Relaxed point defects in SrSbRb (P4/nmm)

Each is one defect in a periodic cell, named by the atoms that it adds and removes. Nearby atoms may have rearranged, and its site needn't be the most stable one. Unless it was free, the lattice is the bulk crystal's, which may come from another functional.

Rb in place of one Sr atom (Rb35Sb34Sr33, charge -1), relaxed in r2SCAN+rVV10:
102
Lattice="16.8662 5.6221 0 5.6221 0 17.0876 11.2442 -11.2442 -8.5438" pbc="T T T"
Sb 23.851 -4.219 -6.814
Sb 12.46 -9.842 -6.69
Rb 9.862 -7.061 -5.382
Rb 15.472 -7.119 -5.396
Rb 21.063 -7.056 -5.39
Rb 6.997 -4.195 -3.16
Rb 12.649 -4.227 -3.166
Rb 18.279 -4.225 -3.169
Rb 23.895 -4.218 -3.172
Rb 12.63 -9.839 -3.124
Sb 9.844 -7.025 -1.728
Sb 15.46 -7.03 -1.747
Sb 21.088 -7.039 -1.727
Sb 21.089 -1.459 -1.745
Sb 9.842 -1.409 -1.739
Sb 15.467 -1.415 -1.745
Sr 15.462 -9.841 -0.005
Sr 12.653 -7.024 0.003
Sr 18.267 -7.033 -0.001
Sr 23.903 -7.035 0.006
Sr 9.831 -4.205 0.003
Sr 15.461 -4.225 -0.005
Sr 21.087 -4.23 0.013
Sr 26.708 -4.219 0
Sr 6.986 -1.361 0
Sr 12.659 -1.404 -0.001
Sr 18.281 -1.416 -0.006
Sr 23.896 -1.41 0.001
Rb 4.222 1.403 -0.001
Sr 9.881 1.402 0.006
Sr 15.49 1.415 -0.015
Sr 21.091 1.367 -0.007
Sr 12.657 4.21 -0.001
Sr 18.328 4.263 0.001
Sb 18.266 -9.847 1.74
Sb 7.035 -4.215 1.742
Sb 12.655 -4.219 1.743
Sb 18.264 -4.223 1.736
Sb 23.907 -4.22 1.741
Sb 29.52 -4.218 1.745
Sb 12.707 1.4 1.74
Sb 18.281 1.401 1.735
Sb 7.232 1.401 1.855
Rb 21.084 -7.012 3.121
Rb 4.217 -1.333 3.15
Rb 9.831 -7.027 3.161
Rb 15.475 -7.032 3.165
Rb 26.693 -7.03 3.167
Rb 9.814 -1.368 3.154
Rb 15.467 -1.397 3.161
Rb 21.084 -1.416 3.165
Rb 15.485 4.245 3.155
Rb 18.358 -9.847 5.398
Rb 12.651 -4.219 5.384
Rb 18.31 -4.244 5.387
Rb 23.856 -4.245 5.387
Rb 29.517 -4.222 5.388
Rb 7.053 1.403 5.426
Rb 12.639 1.408 5.371
Rb 18.281 1.411 5.373
Rb 23.886 1.411 5.376
Sb 21.086 -6.836 6.687
Sb 15.471 -7.025 6.802
Sb 26.703 -7.033 6.8
Sb 4.213 -1.407 6.799
Sb 9.844 -1.414 6.814
Sb 15.465 -1.407 6.802
Sb 21.079 -1.361 6.807
Sb 26.702 -1.407 6.796
Sb 15.466 4.211 6.812
Sr 15.435 -9.839 8.544
Sr 18.326 -7.08 8.544
Sr 23.846 -7.08 8.541
Sr 12.646 -7.032 8.538
Sr 9.841 -4.227 8.545
Sr 15.474 -4.23 8.542
Sr 21.084 -4.189 8.543
Sr 26.684 -4.231 8.532
Sr 7.024 -1.415 8.543
Sr 12.658 -1.412 8.547
Sr 18.272 -1.405 8.547
Sr 23.891 -1.407 8.539
Sr 15.462 1.401 8.547
Sr 18.274 4.212 8.55
Sr 9.844 1.398 8.554
Sr 21.083 1.417 8.554
Sb 12.655 -4.221 10.275
Sb 18.269 -4.221 10.283
Sb 23.893 -4.225 10.282
Sb 12.657 1.399 10.292
Sb 18.269 1.405 10.295
Sb 23.895 1.398 10.283
Rb 9.844 -1.432 11.663
Rb 15.454 -1.414 11.716
Rb 21.09 -1.413 11.706
Rb 26.71 -1.406 11.708
Rb 21.096 4.22 11.713
Rb 12.581 1.404 13.938
Rb 18.275 1.409 13.937
Rb 23.936 1.431 13.927
Sb 9.845 -1.606 15.233
Sb 21.097 4.218 15.342
